Relaxed structures from a DFT study of interstitial H near the interface of amorphous ZrO2 on amorphous SiO2

They can include metastable forms and reference structures, such as a clean host or a free molecule. Learned potentials proposed many of the starting structures, and made any amorphous part.

A periodic cell (HO150Si35Zr40, charge +1), relaxed in r2SCAN:
226
Lattice="11 0 0 0 11 0 0 0 24.5741" pbc="T T T"
O 7.052 3.677 0.11
Zr 8.054 7.359 0.1
Si 8.028 2.36 0.196
Zr 3.268 10.745 0.245
O 0.766 8.643 0.475
O 1.221 3.275 0.554
O 7.067 1.227 0.918
Zr 4.343 7.576 0.917
O 9.343 2.793 1.077
Zr 10.634 4.659 1.155
O 1.561 0.267 1.297
O 6.263 8.005 1.262
Zr 10.78 10.276 1.263
O 8.739 5.781 1.368
O 9.042 8.689 1.431
Zr 7.287 10.078 1.513
O 3.957 0.847 1.884
O 3.352 9.222 1.938
O 9.093 0.143 2.031
Zr 2.246 2.141 2.099
O 0.6 5.956 2.347
O 4.186 3.317 2.461
O 3.438 6.675 2.5
Zr 5.686 1.927 2.685
O 5.841 10.787 2.936
O 0.276 1.661 3.043
O 7.414 2.97 2.963
Zr 7.843 4.959 3.043
O 0.23 9.122 2.997
Zr 9.313 1.92 3.152
O 9.818 4.17 3.236
Zr 1.698 7.673 3.272
O 1.756 3.664 3.437
O 7.592 9.184 3.369
O 5.905 5.433 3.545
Zr 9.38 8.291 3.507
Zr 3.704 10.458 3.55
Zr 3.869 4.974 3.656
O 2.612 1.078 3.996
O 8.285 6.621 4.189
O 8.253 0.612 4.434
Zr 0.348 5.065 4.405
O 10.92 7.15 4.579
O 2.736 8.803 4.577
O 5.452 1.7 4.66
O 2.199 6.033 4.67
Zr 6.705 10.173 4.903
Zr 1.165 2.065 5.064
O 10.006 2.401 5.264
O 4.703 10.225 5.263
O 3.895 3.891 5.392
O 7.553 4.387 5.411
Zr 6.563 6.255 5.525
O 6.191 8.232 5.475
O 9.289 9.045 5.454
O 0.329 0.208 5.684
O 4.526 6.305 5.665
O 1.266 3.939 5.895
O 10.137 5.319 6.135
Zr 9.268 0.391 6.17
Zr 4.187 8.396 6.231
Zr 4.51 2.192 6.368
Zr 9.868 7.328 6.462
Zr 8.949 3.674 6.598
O 2.472 1.66 6.705
Zr 2.795 5.21 6.682
O 7.362 10.647 6.789
O 7.963 6.684 7.089
Zr 0.983 10.107 7.196
O 8.431 1.841 7.281
O 0.549 8.081 7.303
O 2.921 9.781 7.315
O 4.937 0.578 7.6
O 3.187 7.059 7.592
O 5.987 2.875 7.681
O 9.968 10.381 7.862
O 3.455 3.725 8.04
O 5.134 8.756 8.006
O 1.265 5.512 8.12
O 0.072 2.963 8.19
Zr 6.829 0.942 8.331
O 5.693 5.752 8.419
Zr 1.89 2.259 8.635
O 8.802 4.233 8.577
O 1.2 0.316 8.811
Zr 1.72 7.362 9.036
Zr 3.976 10.442 9.026
Zr 7.732 6.032 9.06
O 9.751 6.571 9.223
Zr 5.165 3.919 9.322
Zr 10.815 4.631 9.307
Zr 4.865 7.439 9.472
O 3.492 1.422 9.673
O 3.163 8.677 9.743
O 6.05 10.459 9.704
O 8.476 1.041 9.779
O 0.419 8.876 9.848
Zr 10.245 10.726 9.848
O 6.924 7.636 9.945
O 3.423 6.097 10.125
O 6.042 2.182 10.213
O 6.931 4.578 10.334
O 1.427 3.562 10.447
O 0.88 6.168 10.629
Zr 8.057 2.869 10.683
O 9.059 9.323 10.856
O 9.869 3.769 11.025
Zr 10.313 7.604 11.031
O 4.056 3.766 11.13
Zr 7.035 9.42 11.111
O 10.971 0.978 11.163
O 5.085 8.393 11.478
O 3.912 10.695 11.538
Zr 4.274 1.749 11.583
Zr 2.521 5.088 11.589
O 8.81 6.589 11.998
Zr 0.262 2.661 12.065
Si 4.158 9.36 12.405
O 7.104 10.951 12.35
O 2.439 2.011 12.541
O 8.043 2.38 12.592
O 0.326 7.694 12.713
Si 7.027 1.288 13.245
O 5.529 1.939 13.17
O 1.013 4.396 13.209
O 3.53 5.864 13.222
O 7.2 8.203 13.174
O 2.871 8.703 13.151
Si 8.298 6.999 13.446
O 5.128 9.732 13.694
O 0.355 1.897 13.941
Si 1.902 1.487 14.007
H 5.156 3.934 14.03
O 2.096 10.919 14.166
O 7.626 5.781 14.293
Si 0.009 7.574 14.276
O 9.395 7.694 14.423
Si 6.153 8.692 14.359
O 9.662 4.193 14.484
Si 2.243 9.374 14.505
Si 4.285 6.115 14.58
Si 0.259 4.608 14.663
O 5.379 7.295 14.691
O 7.441 0.941 14.77
O 5.043 4.514 14.815
O 0.452 6.185 14.955
O 0.832 8.765 14.985
O 2.834 2.227 15.095
Si 8.395 4.775 15.317
O 7.06 9.402 15.495
O 3.269 9.197 15.744
O 7.233 3.764 15.924
Si 7.686 10.868 15.935
O 0.71 3.889 16.04
O 3.501 6.194 15.988
Si 5.664 3.802 16.29
O 9.242 10.918 16.402
O 4.955 2.385 16.529
Si 3.372 1.966 16.592
O 9.04 5.528 16.578
O 3.049 0.469 17.047
O 0.322 1.436 17.054
Si 3.348 9.898 17.194
O 6.898 0.3 17.273
Si 0.899 2.947 17.336
O 5.119 4.802 17.42
Si 4.229 6.186 17.451
Si 10.016 0.651 17.636
O 2.509 2.904 17.589
O 5.34 7.325 17.68
O 4.82 9.844 17.763
Si 8.937 5.732 18.171
O 2.413 9.069 18.209
O 9.156 1.801 18.423
Si 6.172 10.386 18.371
O 7.647 6.574 18.5
O 3.115 6.46 18.581
O 0.169 3.464 18.691
O 10.232 6.53 18.679
Si 6.455 7.537 18.845
O 7.003 9.053 18.769
O 10.351 10.55 18.775
O 8.712 4.321 18.91
Si 9.685 3.095 19.26
Si 2.613 7.867 19.282
O 5.929 0.263 19.687
O 1.213 7.593 19.956
Si 10.67 7.214 20.071
O 5.906 7.12 20.308
Si 9.862 10.186 20.283
O 3.653 8.361 20.433
O 9.85 8.575 20.406
O 8.383 10.749 20.612
Si 6.978 0.495 20.885
O 9.641 2.874 20.873
O 7.178 2.081 21.012
O 10.461 6.138 21.27
Si 4.724 7.535 21.337
O 10.889 10.89 21.325
Si 8.333 2.848 21.84
O 3.945 6.245 21.919
O 7.782 4.315 22.226
O 6.287 10.946 22.229
O 5.405 8.464 22.494
O 1.056 7.484 22.741
Si 0.405 0.311 22.79
O 0.97 1.848 22.794
Si 10.685 6.562 22.823
O 5.187 4.183 22.918
O 2.582 4.082 22.957
Si 3.861 5.107 23.091
O 1.696 10.256 23.119
O 8.544 2.046 23.248
Si 6.115 9.723 23.24
O 9.444 7.449 23.307
Si 6.673 4.605 23.386
Si 1.958 2.78 23.707
Si 1.596 8.646 23.689
O 6.734 6.146 23.791
O 10.823 5.341 23.88
O 3.177 8.602 24.05
O 7.507 9.357 23.99
O 10.392 10.995 23.981
O 3.087 1.769 24.294
O 3.887 5.891 24.5
O 5.242 10.225 24.529

A periodic cell (HO150Si35Zr40, net moment 1 μB), relaxed in r2SCAN:
226
Lattice="11 0 0 0 11 0 0 0 24.5741" pbc="T T T"
O 7.013 3.692 0.052
Zr 8.007 7.363 0.092
Si 7.967 2.374 0.162
Zr 3.243 10.784 0.248
O 0.688 8.714 0.495
O 1.15 3.289 0.551
O 7.011 1.269 0.933
Zr 4.278 7.595 0.905
O 9.279 2.802 1.048
Zr 10.562 4.679 1.172
O 6.198 8.014 1.195
O 1.547 0.307 1.28
Zr 10.739 10.37 1.306
O 8.992 8.731 1.397
O 8.659 5.872 1.482
Zr 7.226 10.099 1.491
O 3.937 0.894 1.886
O 3.336 9.273 1.948
O 8.999 0.152 2.038
Zr 2.204 2.167 2.088
O 0.579 5.959 2.318
O 4.153 3.379 2.497
O 3.405 6.712 2.507
Zr 5.648 1.973 2.712
O 0.177 1.596 2.986
O 7.352 3.06 2.999
O 0.178 9.178 2.992
O 5.803 10.798 2.963
Zr 9.221 1.949 3.136
O 9.78 4.182 3.229
Zr 7.817 5.06 3.223
Zr 1.654 7.727 3.282
O 7.477 9.108 3.311
O 1.611 3.614 3.416
Zr 9.314 8.314 3.45
Zr 3.707 10.486 3.566
Zr 3.922 5.055 3.7
O 5.896 5.51 3.679
O 2.555 1.077 3.982
O 8.145 0.636 4.407
Zr 0.331 5.08 4.376
O 8.337 6.679 4.376
O 10.923 7.209 4.503
O 2.719 8.823 4.584
O 5.347 1.705 4.661
O 2.172 6.04 4.668
Zr 6.692 10.092 4.906
Zr 1.081 2.059 5.009
O 9.939 2.411 5.231
O 4.685 10.203 5.311
O 3.815 3.856 5.364
O 9.151 9.144 5.365
O 7.56 4.448 5.517
O 0.22 0.22 5.6
O 6.151 8.175 5.57
O 4.441 6.301 5.702
O 1.216 3.902 5.866
Zr 6.523 6.219 5.899
Zr 9.184 0.426 6.14
O 10.118 5.372 6.056
Zr 9.827 7.408 6.34
Zr 4.138 8.387 6.29
Zr 4.427 2.152 6.385
Zr 9.018 3.715 6.647
Zr 2.757 5.191 6.649
O 2.311 1.483 6.742
O 7.285 10.701 6.784
O 8.073 6.867 7.208
O 0.403 8.355 7.193
Zr 0.974 10.423 7.246
O 8.396 1.901 7.276
O 2.719 9.516 7.542
O 5.92 2.901 7.625
O 4.8 0.613 7.682
O 3.315 6.928 7.76
O 1.144 5.706 7.871
O 9.951 10.538 7.878
O 3.421 3.695 7.987
O 5.075 8.811 8.03
O 5.929 5.744 8.132
O 0.145 3.071 8.184
Zr 6.756 1.002 8.304
O 8.916 4.391 8.566
Zr 1.947 2.275 8.686
Zr 1.612 7.607 8.723
O 1.059 0.452 8.987
Zr 5.223 4.085 9.241
Zr 7.902 6.179 9.212
Zr 4.066 10.297 9.185
Zr 10.935 4.727 9.269
O 9.929 6.708 9.266
Zr 4.79 7.366 9.503
O 6.189 10.574 9.69
O 8.423 1.181 9.773
O 3.435 1.488 9.833
O 6.824 7.705 9.865
O 3.092 8.455 9.887
Zr 10.14 10.797 9.919
O 0.416 8.991 9.952
O 5.911 2.398 10.294
O 6.962 4.675 10.279
O 3.962 5.543 10.258
O 1.121 6.28 10.35
O 1.528 3.614 10.452
Zr 8.037 2.937 10.734
O 9.05 9.251 10.82
O 9.93 3.793 10.996
Zr 10.511 7.617 11.078
Zr 7.011 9.402 11.083
O 10.704 0.97 11.398
O 8.717 6.492 11.527
O 4.148 10.646 11.493
O 5.076 8.28 11.576
Zr 4.183 1.741 11.706
Zr 2.461 5.448 11.841
Zr 0.38 2.708 11.944
O 3.841 3.779 12.212
O 7.325 10.859 12.382
Si 4.241 9.35 12.462
O 2.26 1.591 12.6
O 7.921 2.424 12.601
O 0.953 7.008 12.576
H 4.357 3.979 13.015
O 7.298 8.106 13.049
Si 8.385 6.882 13.052
O 2.791 9.067 13.105
O 5.513 1.601 13.169
O 1.089 4.353 13.151
Si 7.077 1.188 13.252
O 3.515 6.271 13.358
O 9.775 7.614 13.526
O 5.251 9.63 13.737
Si 0.278 7.128 14.049
Si 1.704 1.373 14.123
O 0.371 2.317 14.115
O 7.886 5.747 14.057
Si 6.351 8.609 14.323
O 1.287 10.844 14.363
Si 2.043 9.43 14.498
O 9.593 3.924 14.674
Si 0.24 4.136 14.669
Si 4.386 6.188 14.699
O 7.575 0.923 14.772
O 4.947 4.642 14.79
O 5.615 7.261 14.807
O 0.243 5.812 14.915
O 0.926 8.342 14.867
O 2.826 1.847 15.161
Si 8.396 4.802 15.292
O 7.367 9.331 15.355
O 3.14 9.484 15.662
O 7.17 3.9 15.866
Si 7.894 10.806 15.872
Si 5.572 3.89 16.114
O 3.577 6.436 16.093
O 0.755 3.787 16.186
O 9.455 10.878 16.328
O 5.026 2.385 16.352
O 8.864 5.77 16.511
Si 3.513 1.886 16.628
O 0.529 1.299 17.14
O 7.12 0.127 17.249
Si 3.498 9.888 17.169
O 3.363 0.472 17.364
Si 1.051 2.834 17.442
O 5.013 4.696 17.416
O 5.05 9.615 17.416
Si 4.263 6.133 17.538
Si 10.166 0.551 17.629
O 2.665 2.874 17.59
O 5.469 7.135 17.884
Si 9.004 5.726 18.12
O 2.607 9.018 18.184
Si 6.285 10.196 18.246
O 9.29 1.692 18.398
O 8.934 4.209 18.625
O 10.321 6.512 18.625
O 3.149 6.409 18.679
O 0.35 3.269 18.842
O 7.102 8.905 18.788
O 10.408 10.425 18.769
O 7.776 6.403 18.866
Si 6.565 7.399 19.027
Si 9.787 3.001 19.223
Si 2.676 7.85 19.304
O 5.912 0.091 19.534
O 1.234 7.67 19.935
Si 10.709 7.199 20.039
Si 9.85 10.13 20.269
O 9.842 8.522 20.416
O 5.976 7.127 20.506
O 3.696 8.366 20.465
O 8.36 10.693 20.535
Si 6.921 0.387 20.763
O 9.546 2.852 20.825
O 7.098 1.976 20.923
O 10.507 6.128 21.25
O 10.818 10.884 21.336
Si 4.706 7.525 21.419
Si 8.22 2.782 21.765
O 3.865 6.247 21.931
O 7.65 4.25 22.116
O 6.216 10.829 22.099
O 5.308 8.419 22.643
Si 0.342 0.334 22.793
O 0.912 1.87 22.777
Si 10.632 6.582 22.811
O 0.998 7.516 22.776
O 5.107 4.187 22.917
O 2.499 4.108 22.96
Si 3.788 5.113 23.101
O 1.639 10.29 23.118
O 8.439 2.022 23.201
Si 6.07 9.724 23.239
Si 6.615 4.597 23.327
O 9.37 7.459 23.259
Si 1.886 2.8 23.705
O 6.739 6.134 23.723
Si 1.52 8.696 23.715
O 10.725 5.372 23.893
O 10.344 0.051 24.003
O 7.471 9.385 23.979
O 3.101 8.649 24.081
O 3.035 1.81 24.289
O 3.833 5.901 24.506
O 5.224 10.314 24.507

A periodic cell (HO150Si35Zr40, charge -1), relaxed in r2SCAN:
226
Lattice="11 0 0 0 11 0 0 0 24.5741" pbc="T T T"
O 7.047 3.684 0.082
Zr 8.065 7.35 0.136
Si 8.022 2.37 0.189
Zr 3.312 10.774 0.209
O 1.271 3.263 0.545
O 0.775 8.729 0.539
O 7.056 1.235 0.885
Zr 4.35 7.588 0.899
O 9.328 2.784 1.086
O 1.634 0.303 1.246
Zr 10.624 4.612 1.162
O 6.268 7.998 1.252
O 9.039 8.721 1.41
Zr 10.811 10.408 1.377
O 8.735 5.809 1.454
Zr 7.261 10.077 1.49
O 3.987 0.874 1.869
O 3.391 9.24 1.926
O 9.017 0.132 2.057
Zr 2.249 2.13 2.114
O 0.628 5.9 2.296
O 4.156 3.355 2.521
O 3.461 6.677 2.477
Zr 5.669 1.954 2.724
O 0.197 1.47 2.936
O 5.866 10.797 2.942
O 7.395 2.998 2.989
O 0.228 9.156 3.006
Zr 9.263 1.891 3.178
O 9.818 4.122 3.241
Zr 7.877 4.999 3.184
Zr 1.696 7.674 3.24
O 7.538 9.11 3.335
O 1.579 3.524 3.44
Zr 9.359 8.292 3.453
Zr 3.752 10.451 3.537
Zr 3.958 5.05 3.732
O 5.951 5.464 3.656
O 2.579 1.024 3.979
O 8.378 6.631 4.306
Zr 0.356 5.036 4.365
O 8.208 0.599 4.466
O 10.961 7.159 4.475
O 2.744 8.774 4.546
O 2.193 5.996 4.621
O 5.341 1.683 4.652
Zr 6.742 10.081 4.925
Zr 1.133 2.01 5.058
O 4.746 10.136 5.234
O 9.988 2.326 5.251
O 3.797 3.829 5.375
O 9.269 9.089 5.376
O 7.611 4.387 5.472
O 0.278 0.152 5.582
O 4.473 6.239 5.628
O 6.204 8.134 5.556
Zr 6.535 6.163 5.794
O 1.205 3.902 5.877
O 10.144 5.319 6.052
Zr 9.229 0.369 6.222
Zr 4.196 8.326 6.242
Zr 9.9 7.331 6.314
Zr 4.405 2.133 6.397
Zr 9.036 3.626 6.637
O 2.35 1.576 6.724
Zr 2.712 5.129 6.691
O 7.357 10.64 6.797
Zr 1.038 10.07 7.049
O 8.088 6.856 7.094
O 0.552 8.06 7.241
O 2.953 9.696 7.207
O 8.464 1.819 7.426
O 4.92 0.517 7.577
O 5.877 2.886 7.59
O 3.136 6.994 7.55
O 10.12 10.356 7.819
O 3.353 3.652 8.028
O 5.84 5.798 8.038
O 0.018 2.93 8.141
O 1.166 5.457 8.121
O 5.101 8.765 8.065
Zr 6.755 0.963 8.405
O 8.805 4.383 8.449
O 1.462 0.087 8.795
Zr 1.764 2.133 8.759
Zr 7.822 6.144 8.998
Zr 1.678 7.275 9.013
Zr 3.809 10.398 8.996
Zr 5.15 4.038 9.198
Zr 10.743 4.561 9.373
O 9.792 6.5 9.435
Zr 4.887 7.406 9.522
O 3.533 1.424 9.63
O 8.224 10.959 9.61
O 3.158 8.535 9.746
O 7.004 7.79 9.794
Zr 10.28 10.451 9.832
O 0.466 8.724 9.865
O 5.722 10.799 9.925
O 3.643 5.829 10.007
O 6.317 2.438 10.074
O 6.702 4.987 10.304
O 1.25 3.43 10.469
O 1.033 6.074 10.683
O 10.93 1.063 10.769
Zr 7.222 9.593 10.807
O 4.155 3.61 11.029
O 9.504 3.852 10.996
O 9.242 9.11 11.028
Zr 10.421 7.462 11.255
Zr 4.483 1.564 11.423
O 5.175 8.405 11.39
Zr 7.518 3.482 11.493
Zr 2.562 4.833 11.564
O 3.753 10.603 11.566
Zr 10.742 2.517 12.074
O 9.106 6.412 12.365
Si 4.243 9.307 12.379
O 7.521 10.602 12.475
O 6.205 1.885 12.622
O 2.865 1.96 12.573
O 8.72 1.969 12.566
O 0.519 7.842 12.822
O 0.853 4.17 13.091
O 7.035 4.484 13.102
O 3.363 5.819 13.132
Si 7.505 1.033 13.152
O 7.324 7.961 13.3
O 3.078 8.582 13.265
H 6.167 4.414 13.54
O 5.295 9.726 13.582
O 0.467 1.608 13.689
Si 8.473 6.897 13.777
Si 2.052 1.401 13.86
O 2.265 10.838 14.138
Si 6.205 8.591 14.292
O 9.561 4.196 14.398
Si 0.175 7.595 14.367
Si 4.176 6.08 14.494
Si 0.175 4.536 14.551
O 5.301 7.263 14.567
O 9.584 7.823 14.591
Si 2.461 9.325 14.582
O 7.527 0.88 14.757
O 4.908 4.628 14.758
O 0.511 6.085 14.831
O 2.721 2.207 15.09
Si 8.349 5.01 15.2
O 1.111 8.649 15.16
O 7.027 9.326 15.499
O 3.497 9.307 15.837
O 0.586 3.76 15.91
O 7.125 4.093 15.873
O 3.347 6.361 15.88
Si 7.616 10.791 15.94
Si 5.523 4.024 16.148
O 4.904 2.552 16.463
O 9.129 10.832 16.539
Si 3.353 2.063 16.554
O 9.149 5.474 16.567
O 3.133 0.567 17.09
O 0.244 1.383 17.076
O 6.68 0.279 17.162
Si 0.812 2.918 17.257
Si 4.103 6.325 17.323
Si 3.35 9.997 17.287
O 4.949 4.931 17.375
O 2.413 2.952 17.54
O 5.244 7.455 17.546
Si 9.945 0.625 17.697
Si 8.859 5.735 18.117
O 2.274 9.187 18.189
O 4.669 9.884 18.157
O 7.519 6.564 18.299
Si 6.131 10.426 18.401
O 9.075 1.792 18.454
O 3.021 6.602 18.492
O 0.066 3.493 18.589
O 10.084 6.578 18.735
Si 6.38 7.583 18.697
O 7.004 9.085 18.69
O 8.619 4.353 18.923
O 10.319 10.563 18.862
Si 9.612 3.127 19.221
Si 2.511 7.966 19.239
O 6.036 0.364 19.686
O 1.122 7.653 19.928
Si 10.596 7.236 20.102
O 5.822 7.188 20.171
O 3.541 8.402 20.429
Si 9.845 10.195 20.367
O 9.786 8.587 20.501
O 8.39 10.782 20.729
O 9.644 2.919 20.844
Si 6.997 0.555 20.942
O 7.18 2.14 21.078
Si 4.674 7.576 21.249
O 10.473 6.145 21.299
O 10.887 10.89 21.393
Si 8.369 2.904 21.851
O 3.949 6.261 21.856
O 7.822 4.373 22.236
O 6.252 10.982 22.248
O 5.389 8.49 22.408
Si 0.407 0.338 22.846
O 0.979 1.871 22.799
O 1.049 7.492 22.813
O 2.599 4.101 22.929
O 5.205 4.219 22.872
Si 10.688 6.557 22.855
Si 3.873 5.138 23.041
O 1.696 10.277 23.143
O 8.596 2.092 23.249
Si 6.119 9.706 23.206
O 9.446 7.437 23.337
Si 6.682 4.633 23.375
Si 2.001 2.789 23.688
Si 1.581 8.68 23.743
O 6.729 6.167 23.799
O 10.802 5.312 23.889
O 7.507 9.326 23.945
O 3.175 8.622 24.049
O 10.412 0.054 24.058
O 3.156 1.767 24.197
O 3.891 5.922 24.447
O 5.269 10.181 24.527

A periodic cell (HO150Si35Zr40, charge +1), relaxed in HSE06:
226
Lattice="11 0 0 0 11 0 0 0 24.5741" pbc="T T T"
O 7.045 3.656 0.146
Zr 8.05 7.363 0.103
Si 8.039 2.353 0.219
Zr 3.266 10.718 0.292
O 0.763 8.636 0.47
O 1.211 3.271 0.586
O 7.087 1.21 0.94
Zr 4.345 7.558 0.95
O 9.341 2.8 1.111
Zr 10.639 4.666 1.158
O 6.252 8.015 1.278
Zr 10.79 10.24 1.261
O 1.558 0.237 1.364
O 8.749 5.761 1.356
O 9.035 8.678 1.443
Zr 7.308 10.065 1.529
O 3.956 0.826 1.925
O 9.126 0.137 2.04
O 3.382 9.216 1.966
Zr 2.25 2.124 2.117
O 0.595 5.935 2.379
O 4.196 3.292 2.472
O 3.432 6.65 2.527
Zr 5.693 1.901 2.668
O 5.867 10.773 2.936
O 7.42 2.936 2.987
Zr 7.848 4.92 2.997
O 0.232 9.061 2.993
O 0.287 1.692 3.088
Zr 9.321 1.902 3.163
O 9.811 4.163 3.249
Zr 1.712 7.646 3.316
O 1.793 3.669 3.444
O 7.628 9.191 3.384
O 5.906 5.398 3.531
Zr 9.389 8.263 3.516
Zr 3.714 10.452 3.57
Zr 3.855 4.929 3.662
O 2.622 1.075 4.036
O 8.267 6.596 4.107
Zr 0.344 5.046 4.404
O 8.29 0.588 4.451
O 5.436 1.664 4.628
O 10.928 7.12 4.603
O 2.751 8.79 4.586
O 2.2 6.013 4.694
Zr 6.727 10.163 4.901
Zr 1.153 2.058 5.07
O 9.99 2.402 5.291
O 4.726 10.198 5.254
O 3.879 3.877 5.412
O 7.551 4.4 5.415
Zr 6.572 6.261 5.433
O 6.202 8.23 5.472
O 9.307 8.978 5.467
O 0.322 0.216 5.689
O 4.557 6.291 5.682
O 1.25 3.93 5.888
O 10.125 5.307 6.142
Zr 9.27 0.417 6.2
Zr 4.466 2.123 6.305
Zr 4.214 8.383 6.254
Zr 9.92 7.323 6.475
Zr 8.925 3.688 6.591
O 2.436 1.648 6.729
Zr 2.776 5.206 6.675
O 7.394 10.644 6.774
O 7.961 6.681 7.064
Zr 1.032 10.132 7.185
O 8.399 1.863 7.281
O 0.572 8.116 7.31
O 2.953 9.766 7.299
O 4.932 0.54 7.579
O 5.892 2.847 7.571
O 3.205 7.028 7.602
O 10.035 10.411 7.861
O 5.147 8.719 8.027
O 3.397 3.732 8.067
O 1.244 5.531 8.108
O 0.076 2.97 8.217
Zr 6.798 0.946 8.305
O 8.712 4.209 8.61
O 5.701 5.648 8.555
Zr 1.878 2.243 8.669
O 1.285 0.281 8.841
Zr 7.766 6.072 8.988
Zr 3.993 10.44 9.037
Zr 1.731 7.348 9.055
Zr 5.088 3.833 9.247
O 9.747 6.551 9.216
Zr 10.826 4.63 9.319
Zr 4.844 7.415 9.49
O 8.491 0.932 9.723
O 3.585 1.493 9.653
O 3.166 8.678 9.708
O 6.044 10.485 9.709
Zr 10.276 10.663 9.847
O 6.912 7.586 9.943
O 0.438 8.837 9.877
O 6.204 2.272 10.032
O 3.363 6.143 10.153
O 1.432 3.552 10.449
Zr 8.172 2.727 10.618
O 7.041 4.656 10.582
O 0.858 6.146 10.635
O 9.061 9.252 10.773
O 9.881 3.772 10.998
O 10.895 1.034 11.085
O 4.082 3.776 11.107
Zr 10.329 7.573 11.066
Zr 7.052 9.394 11.086
O 5.077 8.416 11.424
H 6.939 5.052 11.453
O 3.857 10.695 11.458
Zr 4.165 1.763 11.629
Zr 2.537 5.106 11.636
Zr 0.254 2.671 12.061
O 8.835 6.605 12.056
O 7.324 10.855 12.327
Si 4.151 9.386 12.361
O 8.077 2.317 12.511
O 2.381 1.991 12.563
O 0.333 7.742 12.725
O 5.573 1.707 12.975
O 7.199 8.222 13.141
Si 7.097 1.196 13.18
O 0.951 4.377 13.202
O 3.44 5.911 13.217
O 2.898 8.738 13.154
Si 8.319 7.067 13.495
O 5.167 9.794 13.59
O 0.276 1.871 13.901
Si 1.815 1.461 14.035
O 2.002 10.897 14.134
O 7.645 5.874 14.342
Si 0.021 7.599 14.292
Si 6.119 8.709 14.309
O 9.416 7.808 14.428
O 9.592 4.199 14.489
Si 2.276 9.38 14.524
Si 4.283 6.075 14.58
O 5.306 7.354 14.585
O 7.46 0.934 14.726
Si 0.185 4.602 14.656
O 5.034 4.648 14.802
O 0.384 6.175 14.926
O 0.907 8.714 15.032
O 2.729 2.196 15.113
Si 8.341 4.798 15.348
O 7.02 9.415 15.45
O 3.317 9.319 15.753
O 7.175 3.821 15.931
Si 7.642 10.873 15.915
O 0.644 3.877 16.021
O 3.459 6.324 15.967
Si 5.561 3.928 16.162
O 9.179 10.917 16.444
O 4.895 2.476 16.453
Si 3.351 2.022 16.594
O 9.03 5.527 16.605
O 3.068 0.53 17.105
O 0.27 1.443 17.053
O 6.793 0.305 17.209
Si 3.331 9.958 17.236
Si 0.852 2.955 17.327
O 5.044 4.831 17.419
Si 4.204 6.228 17.412
O 2.454 2.94 17.581
O 5.342 7.351 17.646
Si 9.976 0.659 17.655
O 4.756 9.849 17.903
Si 8.905 5.735 18.192
O 2.363 9.108 18.205
Si 6.155 10.407 18.369
O 9.12 1.801 18.453
O 7.631 6.591 18.53
O 3.114 6.521 18.568
O 0.126 3.469 18.683
O 10.201 6.528 18.706
O 7.007 9.079 18.734
Si 6.435 7.566 18.816
O 10.345 10.57 18.795
O 8.682 4.331 18.943
Si 9.653 3.102 19.27
Si 2.589 7.9 19.27
O 5.987 0.302 19.68
O 1.194 7.6 19.946
Si 10.659 7.221 20.08
O 5.874 7.186 20.287
Si 9.881 10.193 20.303
O 9.854 8.586 20.428
O 3.597 8.374 20.464
O 8.417 10.768 20.66
Si 7.003 0.499 20.901
O 9.635 2.882 20.887
O 7.179 2.082 21.075
O 10.463 6.153 21.292
Si 4.697 7.551 21.327
O 10.925 10.879 21.345
Si 8.345 2.85 21.87
O 3.96 6.238 21.926
O 6.295 10.917 22.219
O 7.797 4.312 22.276
O 5.38 8.456 22.509
O 1.065 7.492 22.749
Si 0.441 0.306 22.803
O 1.009 1.84 22.817
Si 10.697 6.57 22.838
O 5.198 4.182 22.945
O 2.607 4.071 23.005
Si 3.877 5.112 23.102
Si 6.095 9.716 23.241
O 1.732 10.254 23.151
O 8.571 2.055 23.282
O 9.451 7.439 23.342
Si 6.68 4.593 23.421
Si 1.968 2.777 23.749
Si 1.612 8.642 23.7
O 6.745 6.126 23.843
O 10.852 5.358 23.906
O 7.479 9.343 24.014
O 10.435 10.99 24
O 3.178 8.59 24.105
O 3.064 1.765 24.393
O 3.906 5.901 24.509
O 5.218 10.254 24.509
